Relaxed structures from a DFT study of Cu substituting for Si at the Σ5 (310)[001] symmetric tilt grain boundary in fluorite NiSi2

They can include metastable forms and reference structures, such as a clean host or a free molecule. Learned potentials proposed many of the starting structures, and made any amorphous part.

A periodic cell (CuNi56Si111), relaxed in r2SCAN with the first 26 atoms held:
168
Lattice="5.3861 8.5162 0 -5.3861 8.5162 0 0 0 24.5604" pbc="T T T"
Ni -2.555 5.174 0.981
Ni 2.831 5.174 0.981
Si -3.897 9 1.099
Si 1.489 9.001 1.099
Si -1.43 9.138 1.162
Si 3.956 9.138 1.162
Ni 0.074 2.162 1.95
Ni 0.074 10.678 1.95
Ni -0.148 6.167 22.592
Ni -0.148 14.683 22.592
Si -3.992 10.443 22.722
Si 1.394 10.443 22.722
Si -1.388 10.543 22.737
Si 3.998 10.544 22.737
Si -1.474 4.523 23.595
Si -1.474 13.039 23.595
Si 1.407 4.787 23.678
Ni -2.56 8.873 23.684
Ni 2.826 8.874 23.684
Si 1.407 13.303 23.678
Ni -4.142 7.049 24.383
Si -1.248 7.027 24.362
Ni 1.244 7.049 24.383
Si 4.138 7.027 24.362
Si 0.133 2.947 24.469
Si 0.133 11.463 24.469
Si -3.95 6.648 2.03
Si 1.436 6.648 2.03
Si -1.299 6.664 2.14
Si 4.088 6.664 2.14
Si -1.291 3.993 2.632
Si 1.468 3.999 2.638
Si -1.29 12.509 2.63
Si 1.468 12.514 2.639
Ni -2.607 8.315 3.022
Ni 2.781 8.316 3.021
Ni 0.085 5.723 3.652
Si -3.972 10.019 3.691
Si -1.247 10.022 3.717
Si 1.414 10.018 3.69
Si 4.142 10.021 3.719
Ni 0.087 14.238 3.652
Ni -2.611 11.729 4.502
Ni 2.775 11.726 4.503
Si -3.979 7.418 4.587
Si -1.243 7.438 4.628
Si 1.406 7.421 4.584
Si 4.147 7.439 4.626
Si -1.274 4.883 5.324
Si 1.435 4.88 5.323
Si -1.272 13.399 5.324
Si 1.437 13.396 5.324
Ni 0.102 0.622 5.438
Ni 0.098 9.138 5.433
Si -1.274 2.32 6.207
Si 1.459 2.322 6.211
Si -1.273 10.838 6.205
Si 1.456 10.836 6.211
Ni -2.624 6.564 6.27
Ni 2.764 6.567 6.262
Ni 0.082 4.025 6.997
Ni 0.085 12.541 6.995
Si -3.96 8.27 7.123
Si -1.26 8.271 7.113
Si 1.423 8.269 7.115
Si 4.127 8.268 7.116
Si -1.264 5.689 7.92
Si 1.402 5.702 7.912
Ni -2.576 9.957 7.923
Ni 2.801 9.95 7.921
Si -1.261 14.206 7.911
Si 1.404 14.214 7.925
Si -1.26 3.167 8.707
Si 1.444 3.154 8.686
Si -1.245 11.683 8.716
Si 1.449 11.677 8.688
Ni 0.047 7.395 8.78
Ni 0.046 15.906 8.787
Ni 2.776 4.823 9.545
Ni -2.612 4.822 9.565
Si -3.959 9.094 9.6
Si 1.426 9.094 9.607
Si -1.296 9.138 9.809
Si 4.073 9.115 9.804
Ni 0.13 2.345 10.289
Ni 0.159 10.883 10.31
Si -1.391 6.598 10.448
Si -3.996 6.497 10.484
Si 1.39 6.492 10.464
Si 4.004 6.575 10.461
Si 1.442 4.002 11.264
Si 1.468 12.527 11.33
Si -1.4 3.736 11.398
Ni -2.797 8.178 11.396
Ni 2.572 8.154 11.416
Si -1.408 12.262 11.393
Si -4.148 10.013 12.075
Ni -1.192 10.005 12.122
Si 1.246 10.008 12.095
Ni 4.153 9.989 12.104
Si -0.133 5.58 12.197
Si -0.144 14.084 12.246
Ni -2.897 11.785 13.122
Ni 2.568 11.863 13.261
Si -3.888 7.931 13.435
Si 3.945 8.028 13.381
Si -1.432 8.101 13.401
Si 1.454 7.886 13.453
Ni -0.059 6.357 14.237
Ni 0.038 14.974 14.216
Si 3.965 10.385 14.312
Si -1.416 10.519 14.332
Si -4.061 10.39 14.424
Si 1.352 10.357 14.435
Si -1.464 4.53 14.917
Si 1.426 4.537 14.887
Si 1.219 13.049 14.909
Cu -1.447 13.016 14.984
Ni 2.647 8.687 15.295
Ni -2.726 8.774 15.302
Ni -0.071 2.805 15.921
Si 3.988 6.912 15.922
Si -1.397 7.036 15.967
Si 1.258 7.011 16.01
Si -4.093 7.05 15.992
Ni 0.02 11.226 15.988
Ni -2.757 5.324 16.78
Ni 2.555 5.347 16.886
Si -4.127 9.605 16.898
Si -1.373 9.626 16.881
Si 1.289 9.556 16.918
Si 4 9.602 16.851
Si -1.414 12.178 17.535
Si -1.419 3.646 17.587
Si 1.268 3.641 17.605
Si 1.301 12.16 17.606
Ni -0.099 7.889 17.735
Ni -0.085 16.41 17.703
Si -1.448 6.19 18.494
Si 1.26 6.205 18.531
Ni -2.758 10.482 18.542
Ni 2.658 10.469 18.55
Si -1.449 14.724 18.494
Si 1.282 14.713 18.473
Ni -0.094 4.483 19.297
Ni -0.07 13.016 19.273
Si -4.114 8.768 19.381
Si -1.427 8.775 19.393
Si 1.277 8.769 19.387
Si 3.981 8.758 19.393
Si -1.396 2.814 20.208
Si 1.272 2.833 20.19
Ni -2.802 7.082 20.204
Ni 2.589 7.095 20.229
Si -1.397 11.351 20.174
Si 1.276 11.352 20.181
Si -1.449 5.36 20.973
Si 1.252 5.355 20.995
Ni -0.038 9.649 21.047
Si -1.435 13.879 20.962
Si 1.251 13.871 20.992
Ni -0.029 1.12 21.059
Ni -2.769 12.219 21.836
Ni 2.609 12.216 21.843
Si -1.413 7.947 21.873
Si 3.975 7.947 21.884
Si -4.075 7.906 22.083
Si 1.309 7.912 22.09

A periodic cell (CuNi56Si111), relaxed in r2SCAN with the first 26 atoms held:
168
Lattice="5.3861 8.5162 0 -5.3861 8.5162 0 0 0 24.5604" pbc="T T T"
Ni -2.555 5.174 0.981
Ni 2.831 5.174 0.981
Si -3.897 9 1.099
Si 1.489 9.001 1.099
Si -1.43 9.138 1.162
Si 3.956 9.138 1.162
Ni 0.074 2.162 1.95
Ni 0.074 10.678 1.95
Ni -0.148 6.167 22.592
Ni -0.148 14.683 22.592
Si -3.992 10.443 22.722
Si 1.394 10.443 22.722
Si -1.388 10.543 22.737
Si 3.998 10.544 22.737
Si -1.474 4.523 23.595
Si -1.474 13.039 23.595
Si 1.407 4.787 23.678
Ni -2.56 8.873 23.684
Ni 2.826 8.874 23.684
Si 1.407 13.303 23.678
Ni -4.142 7.049 24.383
Si -1.248 7.027 24.362
Ni 1.244 7.049 24.383
Si 4.138 7.027 24.362
Si 0.133 2.947 24.469
Si 0.133 11.463 24.469
Si -3.944 6.651 2.031
Si 1.447 6.654 2.032
Si -1.288 6.66 2.14
Si 4.095 6.663 2.142
Si -1.281 3.999 2.627
Si 1.478 3.998 2.643
Si -1.281 12.512 2.634
Si 1.476 12.518 2.635
Ni -2.596 8.315 3.021
Ni 2.791 8.317 3.027
Ni 0.105 5.724 3.652
Si -3.956 10.026 3.686
Si -1.234 10.021 3.724
Si 1.427 10.025 3.688
Si 4.154 10.023 3.721
Ni 0.097 14.24 3.654
Ni -2.592 11.729 4.513
Ni 2.791 11.738 4.492
Si -3.96 7.419 4.588
Si -1.22 7.444 4.623
Si 1.425 7.42 4.593
Si 4.165 7.443 4.631
Si -1.247 4.884 5.323
Si 1.459 4.889 5.329
Si -1.253 13.404 5.333
Si 1.456 13.404 5.323
Ni 0.128 0.629 5.435
Ni 0.119 9.143 5.44
Si -1.245 2.337 6.191
Si -3.9 10.839 6.226
Si -1.245 10.846 6.221
Si 1.478 10.852 6.2
Ni -2.588 6.566 6.262
Ni 2.79 6.573 6.281
Ni 0.112 4.031 6.998
Ni 0.109 12.555 7.004
Si -3.913 8.283 7.109
Si -1.232 8.269 7.122
Si 1.451 8.278 7.122
Si 4.157 8.283 7.117
Si -1.231 5.697 7.923
Si 1.435 5.702 7.936
Ni -2.538 9.958 7.945
Ni 2.832 9.98 7.892
Si -1.229 14.217 7.932
Si 1.445 14.222 7.918
Si -1.227 3.179 8.715
Si 1.485 3.171 8.693
Si -1.209 11.685 8.737
Si 1.479 11.69 8.69
Ni 0.077 7.393 8.795
Ni 0.109 15.928 8.761
Ni -2.576 4.838 9.572
Ni 2.813 4.824 9.576
Si -3.916 9.109 9.622
Si 1.46 9.104 9.57
Si 4.143 9.155 9.742
Si -1.25 9.126 9.842
Ni 0.174 2.381 10.301
Ni 0.197 10.875 10.322
Si 4.062 6.594 10.423
Si -3.957 6.516 10.467
Si 1.453 6.535 10.502
Si -1.342 6.589 10.481
Si 1.513 4.007 11.323
Ni 2.714 8.205 11.284
Si 1.516 12.523 11.321
Si -1.347 3.8 11.423
Ni -2.773 8.18 11.442
Si -1.351 12.196 11.445
Si 1.511 10.039 12.005
Si -4.195 10.002 12.094
Ni 4.155 10.056 12.102
Si -0.022 5.647 12.243
Ni -0.958 9.863 12.221
Si -0.097 14.082 12.183
Cu 1.12 8.033 13.33
Ni -2.817 11.807 13.254
Ni 2.564 11.862 13.269
Si -3.977 7.901 13.448
Si -1.452 7.938 13.423
Si 3.735 8.029 13.351
Ni -0.106 14.871 14.218
Ni -0.198 6.183 14.342
Si -1.449 10.363 14.348
Si 3.948 10.378 14.312
Si -4.11 10.348 14.427
Si 1.213 10.343 14.362
Si 1.265 4.486 14.929
Si -1.493 13.029 14.907
Si 1.262 13.017 14.911
Si -1.531 4.438 14.974
Ni -2.788 8.702 15.307
Ni 2.586 8.744 15.289
Si 1.223 7.022 15.905
Si 3.927 7.027 15.941
Ni -0.107 11.324 15.944
Ni -0.092 2.743 15.966
Si -4.167 6.993 15.986
Si -1.46 6.984 16.005
Ni -2.83 5.282 16.812
Ni 2.6 5.308 16.772
Si -4.152 9.572 16.919
Si -1.42 9.613 16.864
Si 1.229 9.599 16.888
Si 3.951 9.583 16.866
Si -1.45 3.632 17.602
Si 1.263 3.635 17.596
Si 1.236 12.132 17.625
Si -1.449 12.162 17.606
Ni -0.111 7.899 17.7
Ni -0.119 16.389 17.711
Si -1.473 6.193 18.483
Si 1.264 6.205 18.453
Ni -2.768 10.471 18.548
Ni 2.614 10.468 18.549
Si -1.473 14.698 18.483
Si 1.245 14.699 18.501
Ni -0.09 4.499 19.268
Ni -0.107 12.999 19.299
Si -4.134 8.759 19.38
Si -1.427 8.764 19.395
Si 1.252 8.758 19.376
Si 3.952 8.762 19.39
Si -1.407 2.823 20.191
Si 1.259 2.837 20.191
Ni -2.811 7.08 20.201
Ni 2.573 7.077 20.197
Si -1.417 11.328 20.205
Si 1.258 11.345 20.198
Ni -0.045 1.125 21.05
Si -1.445 5.363 20.966
Si 1.24 5.354 20.984
Si -1.455 13.88 20.975
Si 1.24 13.866 20.994
Ni -0.043 9.636 21.056
Ni -2.784 12.219 21.844
Ni 2.611 12.219 21.837
Si -1.423 7.939 21.876
Si 3.962 7.94 21.872
Si -4.08 7.909 22.084
Si 1.306 7.907 22.081

A periodic cell (CuNi56Si111), relaxed in r2SCAN with the first 26 atoms held:
168
Lattice="5.3861 8.5162 0 -5.3861 8.5162 0 0 0 24.5604" pbc="T T T"
Ni -2.555 5.174 0.981
Ni 2.831 5.174 0.981
Si -3.897 9 1.099
Si 1.489 9.001 1.099
Si -1.43 9.138 1.162
Si 3.956 9.138 1.162
Ni 0.074 2.162 1.95
Ni 0.074 10.678 1.95
Ni -0.148 6.167 22.592
Ni -0.148 14.683 22.592
Si -3.992 10.443 22.722
Si 1.394 10.443 22.722
Si -1.388 10.543 22.737
Si 3.998 10.544 22.737
Si -1.474 4.523 23.595
Si -1.474 13.039 23.595
Si 1.407 4.787 23.678
Ni -2.56 8.873 23.684
Ni 2.826 8.874 23.684
Si 1.407 13.303 23.678
Ni -4.142 7.049 24.383
Si -1.248 7.027 24.362
Ni 1.244 7.049 24.383
Si 4.138 7.027 24.362
Si 0.133 2.947 24.469
Si 0.133 11.463 24.469
Si 1.441 6.65 2.031
Si -3.944 6.65 2.031
Si -1.292 6.66 2.14
Si 4.097 6.659 2.14
Si -1.284 3.991 2.634
Si 1.476 3.995 2.641
Si -1.284 12.508 2.631
Si 1.477 12.51 2.642
Ni -2.596 8.311 3.026
Ni 2.789 8.312 3.022
Ni 0.095 5.719 3.653
Si -3.963 10.016 3.689
Si -1.232 10.015 3.723
Si 1.424 10.018 3.69
Si 4.153 10.015 3.723
Ni 0.099 14.234 3.652
Ni -2.596 11.722 4.504
Ni 2.79 11.72 4.51
Si -3.964 7.412 4.592
Si -1.226 7.435 4.632
Si 1.422 7.413 4.588
Si 4.161 7.436 4.625
Si -1.255 4.875 5.329
Si 1.452 4.877 5.321
Si -1.253 13.391 5.325
Si 1.453 13.393 5.324
Ni 0.119 0.616 5.439
Ni 0.121 9.134 5.442
Si -1.251 2.314 6.217
Si -3.907 10.83 6.215
Si -1.255 10.833 6.208
Si 1.484 10.826 6.224
Ni -2.603 6.559 6.277
Ni 2.787 6.558 6.262
Ni 0.107 4.018 6.995
Ni 0.107 12.533 6.997
Si -3.939 8.267 7.126
Si -1.238 8.265 7.122
Si 1.457 8.265 7.12
Si 4.153 8.257 7.12
Si -1.233 5.678 7.921
Si 1.43 5.693 7.914
Ni -2.56 9.95 7.931
Ni 2.843 9.938 7.943
Si -1.234 14.203 7.913
Si 1.433 14.199 7.93
Si -1.198 3.142 8.734
Si 1.474 3.161 8.69
Si -1.228 11.68 8.715
Si 1.479 11.662 8.687
Ni 0.081 7.389 8.779
Ni 0.076 15.899 8.79
Ni -2.567 4.791 9.563
Ni 2.806 4.832 9.554
Si -3.925 9.074 9.627
Si 1.458 9.088 9.616
Si -1.271 9.117 9.793
Si 4.134 9.127 9.845
Ni 0.212 2.338 10.327
Ni 0.173 10.871 10.3
Si -1.343 6.565 10.447
Si -3.944 6.48 10.46
Si 1.423 6.503 10.473
Si 4.025 6.594 10.464
Si 1.52 4.004 11.312
Si 1.509 12.502 11.314
Si -1.357 3.697 11.426
Ni -2.746 8.122 11.398
Ni 2.601 8.18 11.439
Si -1.355 12.277 11.387
Ni -1.242 10.009 12.084
Si 1.218 10.007 12.094
Si -3.881 10.084 12.071
Si -0.082 5.55 12.198
Ni 4.299 9.969 12.188
Si -0.065 14.108 12.195
Ni -2.73 11.914 13.228
Ni 2.564 11.845 13.259
Si -3.966 7.974 13.449
Si -1.453 8.034 13.369
Si 3.92 8.037 13.415
Si 1.417 7.901 13.455
Ni -0.06 6.326 14.234
Ni -0.055 14.868 14.237
Cu 1.058 1.767 14.309
Si -1.482 10.385 14.315
Si 1.292 10.37 14.424
Si 3.969 10.413 14.367
Si 1.286 4.404 14.885
Si -1.486 4.531 14.935
Si -1.466 13.034 14.91
Si 1.294 13.046 14.916
Ni -2.715 8.673 15.282
Ni 2.598 8.716 15.304
Ni -0.078 11.314 15.932
Ni -0.169 2.876 16.03
Si -4.127 7.037 15.99
Si -1.403 6.992 15.972
Si 1.251 6.987 15.986
Si 3.973 7.017 15.955
Ni -2.798 5.319 16.807
Ni 2.619 5.305 16.777
Si -4.157 9.639 16.774
Si -1.412 9.612 16.848
Si 1.238 9.594 16.909
Si 3.961 9.638 16.873
Si 1.26 3.652 17.607
Si -1.435 12.158 17.586
Si 1.264 12.154 17.607
Si -1.467 3.664 17.66
Ni -0.096 7.889 17.716
Ni -0.108 16.437 17.689
Si -1.462 6.201 18.493
Si 1.281 6.191 18.48
Ni -2.769 10.479 18.518
Si -1.454 14.724 18.477
Si 1.254 14.737 18.481
Ni 2.599 10.472 18.569
Ni -0.082 4.515 19.308
Si -4.127 8.784 19.342
Ni -0.091 13.019 19.275
Si -1.434 8.774 19.379
Si 1.255 8.759 19.393
Si 3.96 8.773 19.386
Si -1.405 2.828 20.196
Si 1.267 2.836 20.179
Ni -2.816 7.093 20.199
Ni 2.587 7.081 20.203
Si -1.41 11.339 20.182
Si 1.249 11.355 20.201
Ni -0.038 1.13 21.045
Si -1.453 5.376 20.975
Si 1.254 5.358 21.002
Si -1.446 13.88 20.967
Si 1.245 13.876 20.988
Ni -0.054 9.642 21.054
Ni -2.773 12.214 21.836
Ni 2.608 12.222 21.838
Si -1.425 7.942 21.873
Si 3.972 7.947 21.872
Si -4.082 7.914 22.079
Si 1.305 7.909 22.078

A periodic cell (CuNi56Si111), relaxed in r2SCAN with the first 26 atoms held:
168
Lattice="5.3861 8.5162 0 -5.3861 8.5162 0 0 0 24.5604" pbc="T T T"
Ni -2.555 5.174 0.981
Ni 2.831 5.174 0.981
Si -3.897 9 1.099
Si 1.489 9.001 1.099
Si -1.43 9.138 1.162
Si 3.956 9.138 1.162
Ni 0.074 2.162 1.95
Ni 0.074 10.678 1.95
Ni -0.148 6.167 22.592
Ni -0.148 14.683 22.592
Si -3.992 10.443 22.722
Si 1.394 10.443 22.722
Si -1.388 10.543 22.737
Si 3.998 10.544 22.737
Si -1.474 4.523 23.595
Si -1.474 13.039 23.595
Si 1.407 4.787 23.678
Ni -2.56 8.873 23.684
Ni 2.826 8.874 23.684
Si 1.407 13.303 23.678
Ni -4.142 7.049 24.383
Si -1.248 7.027 24.362
Ni 1.244 7.049 24.383
Si 4.138 7.027 24.362
Si 0.133 2.947 24.469
Si 0.133 11.463 24.469
Si -3.948 6.649 2.03
Si 1.437 6.648 2.031
Si -1.296 6.662 2.14
Si 4.09 6.662 2.139
Si -1.289 3.991 2.631
Si 1.47 3.997 2.639
Si -1.289 12.508 2.631
Si 1.471 12.513 2.639
Ni -2.602 8.314 3.023
Ni 2.782 8.314 3.021
Ni 0.087 5.719 3.653
Si -3.968 10.017 3.689
Si -1.242 10.019 3.719
Si 1.416 10.016 3.69
Si 4.145 10.018 3.719
Ni 0.089 14.236 3.651
Ni -2.606 11.726 4.502
Ni 2.78 11.723 4.504
Si -3.973 7.414 4.586
Si -1.239 7.435 4.629
Si 1.409 7.417 4.583
Si 4.15 7.437 4.625
Si -1.269 4.878 5.327
Si 1.439 4.876 5.322
Si -1.267 13.395 5.323
Si 1.442 13.393 5.321
Ni 0.109 0.618 5.434
Ni 0.105 9.135 5.438
Si -1.266 2.315 6.206
Si 1.465 2.317 6.211
Si -1.268 10.835 6.205
Si 1.466 10.831 6.213
Ni -2.619 6.559 6.271
Ni 2.767 6.562 6.26
Ni 0.089 4.019 6.996
Ni 0.094 12.537 6.993
Si -3.954 8.267 7.121
Si -1.255 8.264 7.117
Si 1.432 8.263 7.119
Si 4.134 8.262 7.109
Si -1.256 5.682 7.92
Si 1.409 5.694 7.913
Ni 2.819 9.944 7.924
Ni -2.573 9.952 7.925
Si -1.254 14.202 7.905
Si 1.412 14.208 7.925
Si -1.239 3.159 8.716
Si 1.452 3.152 8.69
Si -1.236 11.674 8.71
Si 1.465 11.671 8.68
Ni 0.052 7.384 8.784
Ni 0.051 15.904 8.781
Ni 2.789 4.819 9.541
Ni -2.596 4.814 9.565
Si -3.957 9.092 9.607
Si 1.439 9.078 9.602
Si -1.293 9.12 9.805
Si 4.089 9.12 9.815
Ni 0.152 2.352 10.312
Ni 0.177 10.867 10.294
Si -3.984 6.49 10.464
Si 1.391 6.479 10.47
Si -1.377 6.581 10.471
Si 4.004 6.58 10.452
Si 1.484 4.004 11.29
Si 1.486 12.507 11.315
Si -1.383 3.741 11.411
Ni 2.574 8.147 11.42
Ni -2.818 8.164 11.401
Si -1.363 12.259 11.353
Si -4.114 10.032 12.097
Ni -1.198 9.974 12.08
Si 1.258 10 12.082
Ni 4.16 9.991 12.115
Si -0.097 5.56 12.242
Si -0.099 14.093 12.199
Ni -2.751 11.792 13.115
Ni 2.566 11.86 13.257
Si -3.982 7.946 13.446
Si 1.413 7.873 13.45
Si 3.906 8.033 13.392
Si -1.51 8.062 13.369
Ni -0.168 6.453 14.219
Ni -0.061 14.872 14.238
Si -1.416 10.403 14.291
Si 3.938 10.382 14.324
Si 1.316 10.37 14.425
Si -4.063 10.534 14.452
Si -1.38 4.538 14.927
Si -1.576 13.049 14.902
Si 1.314 13.05 14.909
Cu 1.314 4.51 14.982
Ni 2.595 8.692 15.293
Ni -2.811 8.786 15.287
Ni -0.076 11.322 15.918
Ni -0.165 2.722 15.986
Si 1.253 6.913 15.951
Si -4.133 7.043 15.992
Si 3.984 7.017 15.983
Si -1.446 7.061 15.965
Ni -2.776 5.33 16.781
Si -1.406 9.626 16.85
Ni 2.688 5.353 16.892
Si -4.158 9.614 16.913
Si 1.243 9.583 16.891
Si 3.954 9.577 16.878
Si 1.274 3.663 17.542
Si -1.446 3.653 17.606
Si -1.409 12.161 17.601
Si 1.273 12.163 17.589
Ni -0.1 7.896 17.7
Ni -0.081 16.411 17.733
Si -1.449 6.199 18.478
Si 1.282 6.212 18.491
Ni -2.747 10.483 18.539
Ni 2.607 10.473 18.548
Si -1.425 14.727 18.538
Si 1.28 14.711 18.49
Ni -0.08 4.502 19.273
Ni -0.057 13.002 19.297
Si -4.106 8.778 19.385
Si -1.421 8.77 19.387
Si 1.255 8.761 19.382
Si 3.96 8.772 19.393
Si -1.402 2.829 20.185
Si 1.271 2.844 20.17
Ni -2.797 7.083 20.205
Ni 2.581 7.099 20.229
Si -1.397 11.341 20.192
Si 1.271 11.342 20.206
Ni -0.038 1.133 21.047
Si -1.438 5.362 20.965
Si 1.248 5.358 20.989
Si -1.442 13.879 20.969
Si 1.261 13.87 21.001
Ni -0.045 9.638 21.058
Ni -2.774 12.219 21.835
Ni 2.621 12.216 21.843
Si -1.416 7.942 21.876
Si 3.974 7.953 21.883
Si -4.078 7.91 22.079
Si 1.307 7.909 22.09

A periodic cell (CuNi56Si111), relaxed in r2SCAN with the first 26 atoms held:
168
Lattice="5.3861 8.5162 0 -5.3861 8.5162 0 0 0 24.5604" pbc="T T T"
Ni -2.555 5.174 0.981
Ni 2.831 5.174 0.981
Si -3.897 9 1.099
Si 1.489 9.001 1.099
Si -1.43 9.138 1.162
Si 3.956 9.138 1.162
Ni 0.074 2.162 1.95
Ni 0.074 10.678 1.95
Ni -0.148 6.167 22.592
Ni -0.148 14.683 22.592
Si -3.992 10.443 22.722
Si 1.394 10.443 22.722
Si -1.388 10.543 22.737
Si 3.998 10.544 22.737
Si -1.474 4.523 23.595
Si -1.474 13.039 23.595
Si 1.407 4.787 23.678
Ni -2.56 8.873 23.684
Ni 2.826 8.874 23.684
Si 1.407 13.303 23.678
Ni -4.142 7.049 24.383
Si -1.248 7.027 24.362
Ni 1.244 7.049 24.383
Si 4.138 7.027 24.362
Si 0.133 2.947 24.469
Si 0.133 11.463 24.469
Si -3.949 6.649 2.035
Si 1.435 6.644 2.029
Si -1.302 6.664 2.14
Si 4.098 6.657 2.139
Si -1.291 3.987 2.63
Si 1.469 3.998 2.626
Si -1.287 12.512 2.622
Si 1.471 12.513 2.642
Ni -2.611 8.311 3.024
Ni 2.788 8.305 3.016
Ni 0.081 5.708 3.641
Si -3.974 10.013 3.695
Si -1.244 10.012 3.713
Si 1.426 10.012 3.681
Si 4.144 10.013 3.72
Ni 0.093 14.234 3.655
Ni -2.608 11.73 4.47
Ni 2.78 11.72 4.498
Si -3.975 7.423 4.611
Si -1.237 7.43 4.624
Si 1.41 7.398 4.571
Si 4.147 7.43 4.631
Si -1.272 4.877 5.325
Si 1.428 4.859 5.314
Si -1.27 13.388 5.318
Si 1.453 13.399 5.322
Ni 0.1 0.614 5.439
Ni 0.121 9.119 5.41
Si -1.271 2.308 6.212
Si -3.918 10.833 6.197
Si -1.243 10.843 6.16
Si 1.46 10.823 6.202
Ni 2.749 6.54 6.252
Ni -2.611 6.566 6.266
Ni 0.083 4.007 6.987
Ni 0.102 12.533 6.973
Si -1.249 8.266 7.108
Si 1.428 8.253 7.113
Si 4.114 8.257 7.106
Si -3.957 8.29 7.198
Ni -2.507 10.005 7.828
Si -1.259 5.68 7.912
Si 1.403 5.657 7.92
Ni 2.796 9.948 7.915
Si -1.29 14.153 7.9
Si 1.397 14.219 7.906
Si 1.433 3.067 8.71
Si -1.253 3.159 8.71
Si -1.232 11.68 8.705
Si 1.444 11.673 8.684
Ni -0.034 15.823 8.743
Ni 0.059 7.377 8.773
Ni -2.619 4.831 9.548
Ni 2.758 4.785 9.564
Cu -3.905 9.053 9.587
Si 1.43 9.08 9.595
Si -1.377 9.115 9.796
Si 4.159 9.112 9.789
Ni 0.153 10.858 10.308
Ni 0.077 2.423 10.352
Si -3.984 6.578 10.418
Si -1.366 6.571 10.446
Si 3.983 6.569 10.436
Si 1.392 6.479 10.46
Si 1.472 3.979 11.32
Si 1.473 12.534 11.298
Si -1.419 3.773 11.413
Ni 2.578 8.149 11.402
Si -1.398 12.25 11.389
Ni -2.714 8.073 11.525
Si -4.065 9.957 11.964
Ni -1.206 9.991 12.117
Si 1.301 10.026 12.058
Ni 4.139 9.983 12.118
Si -0.089 5.567 12.213
Si -0.107 14.101 12.176
Ni -2.808 11.846 13.255
Ni 2.557 11.87 13.264
Si 1.433 7.899 13.433
Si -1.442 8.031 13.424
Si 3.906 8.032 13.377
Si -3.94 7.889 13.457
Ni -0.073 14.866 14.233
Ni -0.043 6.344 14.255
Si -4.117 10.342 14.344
Si -1.424 10.387 14.322
Si 3.956 10.392 14.312
Si 1.275 10.372 14.405
Si -1.458 4.519 14.923
Si 1.315 4.511 14.912
Si -1.465 13.033 14.916
Si 1.296 13.044 14.914
Ni -2.774 8.727 15.308
Ni 2.606 8.731 15.296
Ni -0.066 2.795 15.923
Ni -0.081 11.321 15.945
Si -4.133 7.015 15.991
Si -1.404 7.021 15.97
Si 1.264 7.017 16.006
Si 3.974 7.023 15.964
Ni -2.766 5.315 16.784
Ni 2.625 5.312 16.79
Si -4.133 9.609 16.9
Si -1.407 9.626 16.871
Si 1.248 9.606 16.905
Si 3.987 9.622 16.856
Si -1.42 3.645 17.592
Si 1.28 3.641 17.597
Si -1.425 12.164 17.61
Si 1.281 12.161 17.604
Ni -0.095 7.904 17.715
Ni -0.094 16.417 17.707
Si -1.452 6.204 18.492
Si 1.281 6.203 18.484
Ni 2.635 10.479 18.542
Si -1.448 14.719 18.491
Si 1.281 14.722 18.484
Ni -2.757 10.483 18.554
Ni -0.077 4.502 19.272
Ni -0.072 13.019 19.28
Si -4.119 8.772 19.381
Si -1.421 8.773 19.395
Si 1.27 8.772 19.386
Si 3.967 8.77 19.391
Si -1.397 2.83 20.194
Si 1.268 2.84 20.194
Ni -2.803 7.088 20.206
Ni 2.585 7.085 20.204
Si -1.397 11.349 20.198
Si 1.274 11.354 20.19
Si -1.44 5.366 20.965
Si 1.25 5.357 20.993
Si -1.44 13.881 20.967
Si 1.252 13.875 20.996
Ni -0.04 1.13 21.052
Ni -0.037 9.648 21.052
Ni -2.772 12.222 21.84
Ni 2.615 12.22 21.838
Si -1.415 7.947 21.877
Si 3.971 7.947 21.876
Si -4.077 7.909 22.083
Si 1.309 7.909 22.083
